Relaxed structures from a DFT study of La on Y's site in YAl3N4 (Cm)

They can include metastable forms and reference structures, such as a clean host or a free molecule. Learned potentials proposed many of the starting structures, and made any amorphous part.

A periodic cell (Al27LaN36Y8), relaxed in r2SCAN:
72
Lattice="0 -9.8123 0 9.1326 0 5.0285 -8.6343 -4.9061 5.0669" pbc="T T T"
N 0.145 -4.905 1.342
N 0.173 -8.112 1.41
N 0.173 -1.702 1.41
Al 1.881 -8.156 2.109
Al 1.852 -4.905 2.081
Al 1.881 -1.651 2.107
Al -1.33 -8.156 2.477
Al -1.33 -4.905 2.462
Al -1.331 -1.656 2.476
N -1.199 -9.813 3.431
N 4.679 -8.164 3.403
N 4.713 -4.905 3.426
N 4.678 -1.647 3.404
N -1.213 -6.53 3.457
N -1.214 -3.281 3.458
N -4.622 -9.81 3.966
N 1.292 -8.171 3.979
N -4.629 -6.549 3.952
N 1.29 -4.904 3.953
N -4.63 -3.26 3.954
N 1.293 -1.637 3.978
Al 6.289 -8.167 4.426
Al 6.289 -1.644 4.426
Al -5.516 -11.442 4.473
Al 0.412 -9.812 4.473
Al -5.515 -8.179 4.474
Al 0.403 -6.537 4.474
Al -5.504 -4.906 4.454
Al 6.323 -4.907 4.454
Al 0.403 -3.273 4.474
Y 3.216 -11.428 5.044
La 9.098 -9.815 5.028
Y 3.219 -8.193 5.042
Y -2.718 -6.556 5.048
Y 3.219 -4.911 5.034
Y -2.718 -13.075 5.05
Y -8.626 -11.449 5.067
Y -2.694 -9.807 5.052
Y -8.626 -8.172 5.064
N -2.559 -11.441 6.401
N 3.373 -9.812 6.4
N -2.559 -8.183 6.404
N 3.376 -6.55 6.368
N -2.592 -4.908 6.364
N 3.376 -3.264 6.367
N -5.806 -11.435 6.516
N 0.107 -9.811 6.518
N -5.807 -8.187 6.517
N 6.045 -8.177 6.489
N 0.103 -6.535 6.517
N -5.83 -4.904 6.511
N 6.038 -4.904 6.497
N 0.104 -3.275 6.517
N 6.045 -1.633 6.489
Al -0.857 -11.448 7.14
Al 5.079 -9.811 7.125
Al -0.856 -8.174 7.143
Al 5.074 -6.541 7.115
Al -0.893 -4.906 7.108
Al 5.072 -3.268 7.117
Al -4.05 -11.435 7.498
Al 1.882 -9.811 7.494
Al -4.051 -8.188 7.497
Al 1.894 -6.543 7.477
Al -4.049 -4.906 7.501
Al 1.894 -3.268 7.477
N 2.056 -4.906 8.421
N 2.003 -11.451 8.477
N 2.004 -8.172 8.477
N -1.542 -4.904 8.941
N -1.424 -11.452 9.01
N -1.426 -8.171 9.011

A periodic cell (Al27LaN36Y8, charge +2), relaxed in r2SCAN:
72
Lattice="0 -9.8123 0 9.1326 0 5.0285 -8.6343 -4.9061 5.0669" pbc="T T T"
Y 0.101 -2.955 0.189
N 1.177 -1.22 1.053
N 0.035 -7.878 1.341
N 0.176 -4.707 1.37
Al 1.703 -8.12 2.064
Al 1.873 -4.937 2.105
Al 2.345 -1.804 2.304
Al -1.388 -8.051 2.477
Al -1.335 -4.877 2.451
Al -1.597 -11.396 2.569
N -1.187 -9.79 3.344
N 4.704 -8.178 3.45
N -1.191 -3.174 3.376
N 4.618 -1.716 3.387
N -1.288 -6.465 3.513
N 4.762 -4.986 3.474
N 6.91 -0.052 3.85
N 1.211 -8.187 3.92
N -4.599 -9.851 3.988
N -4.744 -6.583 3.96
N 1.261 -4.932 3.957
N -4.673 -3.353 3.985
N 7.29 -3.294 4.021
N 1.379 -1.675 3.958
Al 0.43 -9.853 4.42
Al -5.677 -4.965 4.38
Al 0.429 -3.269 4.447
Al -5.52 -11.499 4.473
Al -5.547 -8.247 4.503
Al 6.256 -8.075 4.539
Al 0.353 -6.55 4.489
Al 6.355 -4.935 4.498
Al 6.282 -1.775 4.489
La 8.948 -9.597 5.011
Y 3.138 -8.19 4.991
Y 3.198 -4.945 5.03
Y -2.723 -3.33 5.032
Y -2.649 -9.831 5.078
Y -2.832 -6.6 5.087
Y 3.251 -11.444 5.154
N -6.38 -4.999 6.283
N -2.472 -4.953 6.33
N -2.586 -11.505 6.377
N 3.341 -9.756 6.416
N -2.494 -8.223 6.442
N 3.337 -6.59 6.37
N 3.366 -3.323 6.385
N -5.839 -11.498 6.524
N 0.101 -9.864 6.48
N 6.016 -8.165 6.524
N 0.137 -6.608 6.506
N 6.031 -4.931 6.521
N 0.101 -3.287 6.461
N 5.982 -1.648 6.482
N -5.657 -8.328 6.567
Al -0.755 -4.964 7.019
Al -0.873 -11.493 7.12
Al 5.017 -6.554 7.138
Al 5.021 -9.752 7.158
Al -0.797 -8.216 7.174
Al 5.025 -3.363 7.155
Al 1.849 -3.288 7.445
Al -4.063 -11.487 7.495
Al 1.843 -9.834 7.497
Al -3.962 -8.32 7.527
Al 1.863 -6.603 7.488
Al -3.357 -4.925 7.893
N 2.016 -11.493 8.44
N 1.875 -4.927 8.361
N 1.914 -8.25 8.56
N -1.398 -11.482 9.011
Y 0.537 -11.194 10.031

A periodic cell (Al27LaN36Y8, charge -2), relaxed in r2SCAN:
72
Lattice="0 -9.8123 0 9.1326 0 5.0285 -8.6343 -4.9061 5.0669" pbc="T T T"
N 0.17 -8.087 1.43
N 0.136 -4.902 1.352
N 0.17 -1.711 1.427
Al 1.88 -8.152 2.109
Al 1.844 -4.903 2.079
Al 1.881 -1.649 2.108
Al -1.343 -8.157 2.475
Al -1.341 -4.91 2.456
Al -1.342 -1.661 2.474
N -1.194 -9.819 3.423
N 4.691 -8.165 3.4
N 4.715 -4.91 3.435
N 4.69 -1.658 3.405
N -1.214 -6.53 3.454
N -1.214 -3.293 3.451
N -4.617 -9.81 3.97
N 1.304 -8.169 3.984
N -4.627 -6.545 3.96
N 1.296 -4.904 3.953
N -4.627 -3.265 3.963
N 1.303 -1.635 3.982
Al 6.306 -8.166 4.426
Al 6.306 -1.645 4.43
Al -5.514 -11.446 4.48
Al 0.413 -9.809 4.471
Al -5.515 -8.177 4.478
Al 0.404 -6.539 4.471
Al -5.514 -4.905 4.47
Al 6.332 -4.904 4.46
Al 0.404 -3.27 4.469
Y -2.705 -13.065 5.044
Y -2.68 -9.807 5.036
La 9.111 -9.802 5.029
Y 3.235 -8.184 5.038
Y -2.709 -6.551 5.044
Y 3.222 -4.904 5.042
Y 3.233 -1.627 5.039
N -2.567 -11.432 6.408
N 3.366 -9.813 6.405
N -2.568 -8.185 6.409
N 3.365 -6.553 6.379
N -2.594 -4.903 6.364
N 3.364 -3.261 6.381
N -5.803 -11.428 6.518
N 0.105 -9.807 6.502
N -5.807 -8.187 6.516
N 6.034 -8.175 6.485
N 0.091 -6.535 6.495
N -5.824 -4.902 6.527
N 6.025 -4.905 6.498
N 0.093 -3.268 6.493
N 6.036 -1.635 6.489
Al -0.855 -11.443 7.137
Al 5.079 -9.811 7.13
Al -0.857 -8.177 7.138
Al 5.068 -6.544 7.123
Al -0.886 -4.904 7.106
Al 5.068 -3.268 7.126
Al -4.058 -11.433 7.503
Al 1.867 -9.816 7.501
Al -4.06 -8.196 7.503
Al 1.87 -6.55 7.486
Al -4.049 -4.91 7.51
Al 1.867 -3.275 7.488
N 2.059 -4.918 8.413
N 2.017 -11.457 8.466
N 2.016 -8.184 8.467
N -1.541 -4.906 8.927
N -1.426 -11.444 9.003
N -1.424 -8.177 9.004
Y 0.517 -11.441 10.062
Y 0.52 -8.174 10.069

A periodic cell (Al27LaN36Y8, charge -1, atomic moments summing to 0.6 μB), relaxed in r2SCAN:
72
Lattice="0 -9.8123 0 9.1326 0 5.0285 -8.6343 -4.9061 5.0669" pbc="T T T"
N 0.14 -4.911 1.34
N 0.173 -8.106 1.425
N 0.172 -1.711 1.424
Al 1.878 -8.161 2.108
Al 1.844 -4.912 2.075
Al 1.877 -1.654 2.106
Al -1.333 -8.159 2.473
Al -1.332 -4.911 2.452
Al -1.335 -1.662 2.472
N -1.201 -9.819 3.427
N 4.684 -8.167 3.402
N 4.709 -4.911 3.429
N 4.681 -1.655 3.404
N -1.215 -6.532 3.453
N -1.218 -3.292 3.452
N 1.293 -4.908 3.95
N -4.618 -9.814 3.967
N 1.301 -8.176 3.984
N -4.626 -6.554 3.957
N -4.628 -3.267 3.958
N 1.3 -1.642 3.982
Al 6.303 -8.17 4.42
Al 6.3 -1.65 4.422
Al -5.516 -11.448 4.473
Al 0.412 -9.816 4.466
Al -5.517 -8.184 4.473
Al 0.403 -6.542 4.468
Al -5.509 -4.912 4.461
Al 6.325 -4.908 4.452
Al 0.401 -3.277 4.467
Y -2.712 -13.073 5.047
Y -2.689 -9.813 5.046
Y 3.228 -8.189 5.042
Y -2.712 -6.558 5.047
Y 3.215 -4.911 5.039
Y 3.224 -1.633 5.044
N -2.564 -11.441 6.402
N 3.37 -9.817 6.395
N -2.566 -8.189 6.403
N 3.37 -6.556 6.371
N -2.593 -4.909 6.359
N 3.367 -3.268 6.375
N -5.803 -11.439 6.515
N 0.104 -9.813 6.503
N -5.807 -8.193 6.516
N 6.039 -8.181 6.488
N 0.097 -6.54 6.498
N -5.821 -4.909 6.52
N 6.029 -4.911 6.496
N 0.095 -3.277 6.498
N 6.037 -1.639 6.49
Al -0.857 -11.45 7.136
Al 5.077 -9.815 7.126
Al -0.859 -8.178 7.136
Al 5.069 -6.547 7.12
Al -0.89 -4.909 7.106
Al 5.067 -3.275 7.121
Al -4.054 -11.437 7.498
Al 1.875 -9.815 7.492
Al -4.057 -8.195 7.498
Al 1.882 -6.552 7.481
Al -4.045 -4.91 7.503
Al 1.878 -3.272 7.487
N 2.067 -4.917 8.407
N 2.014 -11.449 8.466
N 2.012 -8.186 8.466
N -1.551 -4.911 8.927
N -1.433 -11.447 9.001
N -1.432 -8.181 9.002
Y 0.51 -11.462 10.06
Y 0.509 -8.17 10.068
La 0.467 -4.906 10.072

A periodic cell (Al27LaN36Y8, charge +1, atomic moments summing to 0.8 μB), relaxed in r2SCAN:
72
Lattice="0 -9.8123 0 9.1326 0 5.0285 -8.6343 -4.9061 5.0669" pbc="T T T"
Y 0.003 -6.571 0.004
Y -0.002 -3.287 0.011
N 0.14 -4.931 1.335
N 0.142 -8.189 1.403
N 0.143 -1.681 1.432
Al 1.875 -8.17 2.117
Al 1.849 -4.917 2.081
Al 1.886 -1.662 2.129
Al -1.345 -4.922 2.447
Al -1.372 -8.185 2.463
Al -1.383 -1.651 2.473
N -1.205 -9.825 3.431
N 4.7 -8.188 3.395
N -1.205 -6.554 3.429
N 4.703 -4.914 3.424
N -1.205 -3.29 3.428
N 4.698 -1.642 3.396
N 1.286 -4.908 3.948
N -4.636 -9.807 3.974
N 1.3 -8.18 3.975
N -4.622 -6.55 3.958
N -4.615 -3.256 3.96
N 1.306 -1.636 3.983
Al 6.314 -8.182 4.432
Al 6.312 -1.63 4.43
Al -5.519 -11.444 4.478
Al 0.41 -9.814 4.482
Al -5.523 -8.176 4.48
Al 0.405 -6.545 4.463
Al -5.448 -4.901 4.455
Al 6.318 -4.908 4.454
Al 0.407 -3.271 4.465
Y -2.688 -13.07 5.047
Y 3.244 -11.43 5.039
Y 3.239 -8.183 5.032
Y -2.694 -6.556 5.043
La -8.505 -4.952 5.032
Y 3.219 -4.901 5.037
Y -2.697 -9.811 5.053
N -2.573 -11.44 6.404
N 3.347 -9.802 6.403
N -2.571 -8.182 6.405
N 3.364 -6.549 6.374
N -2.584 -4.908 6.369
N 3.369 -3.253 6.375
N -5.829 -11.454 6.518
N 0.095 -9.809 6.515
N -5.83 -8.187 6.521
N 6.02 -8.182 6.489
N 0.091 -6.543 6.504
N -5.851 -4.914 6.491
N 6.02 -4.909 6.496
N 0.088 -3.264 6.503
N 6.019 -1.629 6.491
Al -0.869 -11.438 7.144
Al 5.054 -9.808 7.132
Al -0.866 -8.179 7.143
Al 5.07 -6.546 7.119
Al -0.886 -4.904 7.114
Al 5.074 -3.267 7.12
Al 1.861 -6.586 7.436
Al 1.863 -3.225 7.435
Al -4.059 -11.449 7.5
Al 1.858 -9.81 7.496
Al -4.058 -8.192 7.5
Al -4.052 -4.914 7.485
N 2.108 -4.9 8.323
N 1.988 -11.452 8.481
N 1.983 -8.167 8.487
N -1.424 -11.448 9.013
N -1.426 -8.172 9.013
N -1.454 -4.905 8.974

A periodic cell (Al54LaN72Y17), relaxed in r2SCAN:
144
Lattice="-6.4205 -3.2708 -10.0826 -5.9223 -11.4476 0.0128 -11.8446 6.5415 0.0256" pbc="T T T"
Y -12.356 -4.9 -10.067
La -6.452 -3.276 -10.078
Y -12.357 -1.633 -10.064
Y -18.263 -0.006 -10.051
N -12.17 -13.008 -8.656
N -12.191 -9.8 -8.73
N -18.111 -8.18 -8.711
N -12.189 -6.535 -8.725
N -18.104 -4.909 -8.71
N -12.183 -3.269 -8.722
N -18.111 -1.647 -8.709
N -12.181 0.002 -8.723
N -15.441 -9.813 -8.606
N -21.374 -8.178 -8.591
N -9.518 -8.173 -8.615
N -15.443 -6.542 -8.606
N -21.351 -4.897 -8.589
N -9.513 -4.905 -8.619
N -15.437 -3.271 -8.604
N -9.511 -1.636 -8.617
N -15.426 -0.009 -8.6
N -18.089 1.559 -8.635
Al -10.484 -9.808 -7.992
Al -16.405 -8.178 -7.977
Al -10.484 -6.539 -7.99
Al -16.401 -4.906 -7.974
Al -10.477 -3.269 -7.987
Al -16.403 -1.638 -7.973
Al -10.477 0 -7.986
Al -22.307 -6.52 -7.935
Al -16.381 1.613 -7.942
Al -13.673 -9.808 -7.618
Al -19.597 -8.178 -7.609
Al -13.674 -6.538 -7.62
Al -19.588 -4.903 -7.605
Al -7.755 -4.93 -7.603
Al -13.668 -3.269 -7.616
Al -19.594 -1.637 -7.599
Al -7.753 -1.611 -7.604
Al -13.663 0 -7.616
N -7.619 -3.271 -6.654
N -13.563 -11.429 -6.609
N -13.553 -8.171 -6.642
N -7.638 -6.558 -6.617
N -19.473 -6.542 -6.629
N -13.551 -4.904 -6.635
N -19.468 -3.273 -6.621
N -13.539 -1.634 -6.635
N -13.553 1.636 -6.633
N -11.06 -9.809 -6.127
N -16.975 -8.176 -6.109
N -11.054 -6.54 -6.124
N -16.97 -4.907 -6.106
N -11.042 -3.271 -6.117
N -16.972 -1.637 -6.104
N -5.125 -1.635 -6.107
N -11.049 0.003 -6.119
N -16.958 1.629 -6.072
Al -11.94 -11.444 -5.594
Al -11.945 -8.174 -5.614
Al -17.861 -6.54 -5.6
Al -6.016 -6.547 -5.603
Al -11.937 -4.904 -5.61
Al -17.86 -3.272 -5.594
Al -6.009 -3.275 -5.611
Al -11.931 -1.635 -5.606
Al -11.938 1.638 -5.607
Y -9.132 -9.802 -5.051
Y -15.043 -8.186 -5.03
Y -9.139 -6.544 -5.017
Y -15.042 -4.903 -5.019
Y -9.113 -3.271 -5.031
Y -15.039 -1.621 -5.03
Y -9.134 0.002 -5.013
Y -15.03 1.636 -5
Y -15.04 4.894 -5.023
N -9.015 -11.442 -3.722
N -8.988 -8.184 -3.675
N -14.896 -6.555 -3.691
N -8.985 -4.904 -3.681
N -14.889 -3.252 -3.69
N -8.98 -1.641 -3.678
N -14.9 -0.004 -3.659
N -8.984 1.642 -3.674
N -14.908 3.272 -3.654
N -12.239 -8.174 -3.576
N -18.168 -6.536 -3.555
N -6.315 -6.549 -3.564
N -12.235 -4.905 -3.567
N -18.162 -3.275 -3.551
N -6.324 -3.279 -3.578
N -12.227 -1.63 -3.564
N -6.321 0.002 -3.573
N -12.238 1.642 -3.562
Al -19.16 -4.903 -2.952
Al -7.281 -8.184 -2.944
Al -13.197 -6.544 -2.943
Al -7.28 -4.911 -2.945
Al -13.191 -3.263 -2.939
Al -7.274 -1.637 -2.942
Al -13.193 0.001 -2.928
Al -7.275 1.638 -2.943
Al -13.2 3.277 -2.927
Al -10.483 -8.173 -2.584
Al -16.378 -6.54 -2.585
Al -10.47 -4.903 -2.578
Al -16.373 -3.268 -2.584
Al -4.563 -3.28 -2.595
Al -10.465 -1.634 -2.575
Al -16.388 -0.008 -2.559
Al -4.551 0.002 -2.591
Al -10.469 1.647 -2.573
N -10.389 -9.799 -1.597
N -10.344 -6.54 -1.597
N -16.202 -4.904 -1.639
N -4.425 -4.911 -1.603
N -10.346 -3.27 -1.592
N -16.262 -1.646 -1.573
N -4.465 -1.648 -1.614
N -10.35 0.006 -1.593
N -10.349 3.286 -1.586
N -2.044 0.001 -1.16
N -7.849 -8.188 -1.076
N -13.749 -6.548 -1.071
N -7.846 -4.909 -1.078
N -13.748 -3.263 -1.069
N -7.855 -1.635 -1.078
N -13.765 0.005 -1.062
N -7.855 1.637 -1.078
N -13.77 3.28 -1.06
Al -8.776 -9.805 -0.586
Al -8.733 -6.545 -0.567
Al -14.63 -4.906 -0.573
Al -2.812 -4.903 -0.577
Al -8.734 -3.273 -0.567
Al -14.646 -1.636 -0.55
Al -2.853 -1.643 -0.601
Al -8.739 0.002 -0.566
Al -8.731 3.276 -0.564
Y -5.918 -8.168 0.013
Y -11.829 -6.543 0.022
Y -5.92 -4.894 0.008
Y -11.83 -3.274 0.026
Y -11.839 -0.009 0.024

A periodic cell (Al27LaN36Y8, charge +1, net moment 1 μB), relaxed in HSE06:
72
Lattice="0 -9.8123 0 9.1326 0 5.0285 -8.6343 -4.9061 5.0669" pbc="T T T"
Y -0.017 -6.545 0.018
Y -0.018 -3.291 0.02
N 0.145 -4.918 1.346
N 0.143 -8.189 1.37
N 0.142 -1.649 1.378
Al 1.866 -8.169 2.104
Al 1.853 -4.913 2.086
Al 1.869 -1.657 2.108
Al -1.354 -8.196 2.46
Al -1.338 -4.914 2.457
Al -1.357 -1.633 2.462
N 4.701 -8.188 3.407
N -1.208 -6.555 3.431
N 4.691 -4.911 3.442
N -1.21 -3.275 3.432
N 4.7 -1.636 3.408
N -1.221 -9.82 3.456
N -4.654 -9.812 3.973
N 1.304 -8.182 3.966
N -4.61 -6.552 3.972
N 1.29 -4.909 3.956
N -4.609 -3.26 3.972
N 1.306 -1.636 3.968
Al 6.315 -8.185 4.44
Al 6.314 -1.631 4.439
Al -5.53 -11.449 4.484
Al 0.399 -9.816 4.476
Al -5.53 -8.177 4.486
Al 0.403 -6.548 4.45
Al -5.397 -4.906 4.487
Al 6.309 -4.909 4.459
Al 0.402 -3.27 4.452
Y -2.682 -13.063 5.05
Y 3.237 -8.192 5.026
Y -2.682 -6.567 5.048
La -8.48 -4.922 4.981
Y 3.239 -1.623 5.03
Y -2.724 -9.815 5.054
Y 3.206 -4.907 5.054
N -2.573 -11.44 6.402
N 3.337 -9.812 6.392
N -2.572 -8.19 6.402
N 3.362 -6.562 6.377
N -2.582 -4.91 6.357
N 3.362 -3.254 6.379
N -5.825 -11.454 6.523
N 0.102 -9.813 6.521
N -5.825 -8.181 6.525
N 6.017 -8.185 6.497
N 0.092 -6.552 6.51
N -5.836 -4.912 6.48
N 6.017 -4.909 6.505
N 0.091 -3.262 6.51
N 6.016 -1.633 6.497
Al 5.047 -9.813 7.133
Al -0.876 -8.193 7.149
Al 5.076 -6.551 7.125
Al -0.891 -4.907 7.111
Al 5.076 -3.267 7.127
Al -0.877 -11.433 7.15
Al 1.85 -12.993 7.412
Al 1.852 -6.636 7.41
Al -4.05 -11.447 7.51
Al 1.86 -9.814 7.504
Al -4.05 -8.189 7.509
Al -4.036 -4.912 7.491
N 2.163 -4.905 8.267
N 1.975 -11.457 8.498
N 1.974 -8.168 8.499
N -1.433 -11.448 9.018
N -1.434 -8.177 9.017
N -1.445 -4.907 8.976

A periodic cell (Al27LaN36Y8), relaxed in HSE06:
72
Lattice="0 -9.8123 0 9.1326 0 5.0285 -8.6343 -4.9061 5.0669" pbc="T T T"
N 0.144 -4.906 1.339
N 0.171 -8.105 1.407
N 0.172 -1.709 1.407
Al 1.88 -8.156 2.107
Al 1.852 -4.904 2.08
Al 1.881 -1.652 2.107
Al -1.329 -8.158 2.475
Al -1.33 -4.908 2.46
Al -1.329 -1.658 2.475
N -1.205 -9.814 3.433
N 4.675 -8.165 3.407
N 4.713 -4.907 3.43
N 4.676 -1.651 3.408
N -1.216 -6.532 3.458
N -1.218 -3.284 3.459
N -4.62 -9.809 3.968
N 1.294 -8.17 3.979
N -4.625 -6.548 3.955
N 1.291 -4.902 3.953
N -4.626 -3.259 3.955
N 1.294 -1.634 3.979
Al 6.286 -8.165 4.425
Al 6.287 -1.642 4.426
Al -5.517 -11.442 4.473
Al 0.406 -9.809 4.472
Al -5.516 -8.178 4.473
Al 0.4 -6.536 4.473
Al -5.502 -4.904 4.457
Al 6.324 -4.903 4.454
Al 0.399 -3.271 4.473
Y -2.715 -13.073 5.049
Y 3.218 -11.436 5.042
La 9.108 -9.814 5.032
Y 3.219 -8.187 5.042
Y -2.714 -6.553 5.048
Y 3.22 -4.907 5.034
Y -8.624 -11.443 5.068
Y -2.694 -9.811 5.052
Y -8.624 -8.181 5.068
N -2.56 -11.442 6.397
N 3.369 -9.812 6.394
N -2.56 -8.183 6.397
N 3.373 -6.55 6.363
N -2.591 -4.907 6.36
N 3.373 -3.263 6.362
N -5.807 -11.434 6.518
N 0.108 -9.81 6.518
N -5.807 -8.187 6.518
N 6.041 -8.176 6.489
N 0.102 -6.534 6.516
N -5.827 -4.904 6.518
N 6.034 -4.905 6.497
N 0.102 -3.273 6.516
N 6.041 -1.633 6.49
Al -0.856 -11.447 7.14
Al 5.078 -9.811 7.125
Al -0.856 -8.173 7.14
Al 5.072 -6.542 7.116
Al -0.891 -4.905 7.108
Al 5.071 -3.268 7.116
Al -4.048 -11.436 7.497
Al 1.883 -9.814 7.497
Al -4.048 -8.191 7.497
Al 1.896 -6.544 7.478
Al -4.044 -4.908 7.502
Al 1.896 -3.271 7.477
N 2.061 -4.908 8.422
N 2 -11.454 8.481
N 2.001 -8.174 8.482
N -1.54 -4.902 8.94
N -1.422 -11.45 9.01
N -1.422 -8.167 9.01

A periodic cell (Al27LaN36Y8, charge +1, net moment 1 μB), relaxed in HSE06:
72
Lattice="0 -9.8123 0 9.1326 0 5.0285 -8.6343 -4.9061 5.0669" pbc="T T T"
N 0.142 -4.905 1.345
N 0.176 -8.129 1.387
N 0.175 -1.68 1.386
Al 1.884 -8.162 2.097
Al 1.854 -4.904 2.08
Al 1.884 -1.646 2.097
Al -1.322 -8.148 2.484
Al -1.335 -4.907 2.458
Al -1.322 -1.666 2.484
N -1.213 -9.812 3.416
N 4.659 -8.158 3.421
N 4.725 -4.908 3.424
N 4.659 -1.657 3.419
N -1.23 -6.531 3.468
N -1.23 -3.283 3.468
N 1.292 -4.903 3.948
N -4.603 -9.809 3.955
N 1.287 -8.173 3.96
N -4.627 -6.536 3.967
N -4.629 -3.272 3.966
N 1.286 -1.631 3.96
Al 6.238 -8.076 4.441
Al 6.237 -1.733 4.439
Al -5.507 -11.439 4.466
Al 0.401 -9.809 4.457
Al -5.508 -8.182 4.465
Al 0.406 -6.539 4.455
Al -5.536 -4.905 4.482
Al 6.334 -4.904 4.451
Al 0.408 -3.268 4.455
Y -2.685 -9.815 5.05
Y 3.223 -4.904 5.027
Y -2.722 -13.093 5.074
Y 3.191 -11.454 5.057
Y -8.602 -11.433 5.067
La 8.963 -9.809 5.051
Y -8.602 -8.189 5.067
Y 3.191 -8.173 5.059
Y -2.72 -6.529 5.076
N -2.559 -11.454 6.393
N 3.374 -9.814 6.385
N -2.56 -8.173 6.393
N 3.375 -6.532 6.379
N 3.376 -3.28 6.379
N -5.81 -11.436 6.511
N 0.109 -9.811 6.503
N -5.81 -8.185 6.51
N 6.057 -8.176 6.462
N 0.129 -6.544 6.498
N -5.809 -4.905 6.53
N -2.548 -4.905 6.471
N 6.04 -4.905 6.491
N 0.13 -3.266 6.499
N 6.058 -1.634 6.462
Al -0.775 -4.905 7.022
Al -0.846 -11.445 7.127
Al 5.082 -9.811 7.111
Al -0.847 -8.177 7.126
Al 5.073 -6.526 7.126
Al 5.074 -3.284 7.125
Al -4.059 -11.429 7.486
Al 1.889 -9.814 7.492
Al -4.059 -8.198 7.486
Al 1.905 -6.542 7.498
Al -4.082 -4.907 7.524
Al 1.906 -3.273 7.499
N 2.008 -11.447 8.476
N 2.007 -8.181 8.475
N 1.984 -4.909 8.487
N -1.628 -4.904 8.819
N -1.406 -11.449 9.003
N -1.405 -8.17 9.002

A periodic cell (Al27LaN36Y8, charge +2), relaxed in HSE06:
72
Lattice="0 -9.8123 0 9.1326 0 5.0285 -8.6343 -4.9061 5.0669" pbc="T T T"
Y 0.108 -2.961 0.182
N 1.149 -1.228 1.046
N 0.029 -7.881 1.336
N 0.177 -4.703 1.368
Al 1.697 -8.122 2.059
Al 1.875 -4.939 2.107
Al 2.321 -1.808 2.294
Al -1.388 -8.056 2.476
Al -1.332 -4.878 2.451
Al -1.605 -11.399 2.575
N -1.197 -9.798 3.352
N -1.198 -3.174 3.381
N 4.622 -1.714 3.394
N 4.71 -8.177 3.457
N -1.288 -6.468 3.514
N 4.761 -4.984 3.479
N 6.904 -0.047 3.845
N 1.215 -8.19 3.917
N -4.593 -9.85 3.99
N -4.739 -6.582 3.965
N 1.266 -4.929 3.96
N -4.671 -3.354 3.987
N 7.299 -3.287 4.026
N 1.378 -1.671 3.959
Al 0.424 -9.851 4.421
Al -5.684 -4.968 4.38
Al 0.428 -3.266 4.444
Al -5.519 -11.499 4.471
Al -5.548 -8.245 4.501
Al 6.258 -8.064 4.546
Al 0.356 -6.55 4.485
Al 6.356 -4.927 4.501
Al 6.283 -1.774 4.493
La 8.945 -9.599 4.996
Y 3.143 -8.191 4.991
Y 3.204 -4.944 5.035
Y -2.723 -3.33 5.032
Y 3.252 -11.444 5.143
Y -2.648 -9.828 5.083
Y -2.824 -6.598 5.084
N -6.413 -5.012 6.27
N -2.47 -4.953 6.331
N -2.584 -11.505 6.372
N 3.342 -9.761 6.408
N -2.494 -8.218 6.44
N 3.336 -6.592 6.365
N 3.369 -3.318 6.379
N -5.836 -11.501 6.527
N 0.101 -9.864 6.482
N 6.015 -8.162 6.529
N 0.141 -6.607 6.505
N 6.03 -4.932 6.524
N 0.104 -3.285 6.46
N 5.99 -1.647 6.485
N -5.655 -8.327 6.572
Al -0.75 -4.963 7.012
Al -0.872 -11.493 7.122
Al 5.015 -6.553 7.142
Al 5.02 -9.75 7.157
Al -0.796 -8.215 7.175
Al 5.026 -3.365 7.156
Al 1.855 -3.288 7.443
Al -4.056 -11.487 7.499
Al 1.849 -9.837 7.497
Al -3.958 -8.318 7.531
Al 1.866 -6.606 7.49
Al -3.359 -4.924 7.89
N 2.014 -11.495 8.446
N 1.875 -4.927 8.356
N 1.914 -8.255 8.562
N -1.392 -11.474 9.015
Y 0.538 -11.197 10.039

A periodic cell (Al27LaN36Y8, charge -2), relaxed in HSE06:
72
Lattice="0 -9.8123 0 9.1326 0 5.0285 -8.6343 -4.9061 5.0669" pbc="T T T"
N 0.165 -8.094 1.426
N 0.136 -4.905 1.353
N 0.168 -1.707 1.419
Al 1.874 -8.153 2.11
Al 1.844 -4.904 2.082
Al 1.875 -1.65 2.108
Al -1.339 -8.154 2.479
Al -1.336 -4.908 2.459
Al -1.337 -1.661 2.474
N -1.196 -9.818 3.426
N 4.686 -8.165 3.405
N 4.708 -4.908 3.438
N 4.684 -1.652 3.409
N -1.217 -6.529 3.46
N -1.218 -3.291 3.456
N -4.611 -9.81 3.973
N 1.309 -8.17 3.989
N -4.623 -6.547 3.963
N 1.304 -4.905 3.958
N -4.623 -3.263 3.966
N 1.311 -1.638 3.986
Al 6.307 -8.166 4.421
Al 6.306 -1.647 4.424
Al -5.516 -11.444 4.479
Al 0.415 -9.812 4.468
Al -5.516 -8.18 4.477
Al 0.403 -6.539 4.471
Al -5.515 -4.906 4.464
Al 6.329 -4.906 4.456
Al 0.403 -3.273 4.467
Y -2.703 -13.062 5.047
Y 3.235 -11.437 5.046
Y -2.678 -9.806 5.04
Y 3.238 -8.186 5.042
Y -2.706 -6.555 5.048
Y 3.225 -4.904 5.042
N -2.569 -11.432 6.403
N 3.367 -9.813 6.398
N -2.571 -8.185 6.406
N 3.366 -6.551 6.375
N -2.598 -4.903 6.362
N 3.364 -3.264 6.379
N -5.804 -11.432 6.522
N 0.101 -9.808 6.498
N -5.807 -8.186 6.52
N 6.035 -8.176 6.487
N 0.089 -6.537 6.495
N -5.829 -4.903 6.525
N 6.024 -4.905 6.499
N 0.091 -3.27 6.492
N 6.036 -1.635 6.49
Al -0.857 -11.443 7.138
Al 5.078 -9.811 7.131
Al -0.859 -8.178 7.139
Al 5.069 -6.544 7.126
Al -0.889 -4.905 7.107
Al 5.069 -3.267 7.129
Al -4.055 -11.432 7.505
Al 1.87 -9.813 7.499
Al -4.058 -8.192 7.506
Al 1.874 -6.549 7.487
Al -4.051 -4.907 7.508
Al 1.87 -3.27 7.492
N 2.055 -4.917 8.413
N 2.017 -11.451 8.468
N 2.015 -8.182 8.467
N -1.538 -4.907 8.93
N -1.426 -11.444 9.005
N -1.425 -8.179 9.006
Y 0.519 -11.437 10.049
La 0.477 -14.707 10.073
Y 0.52 -8.179 10.058
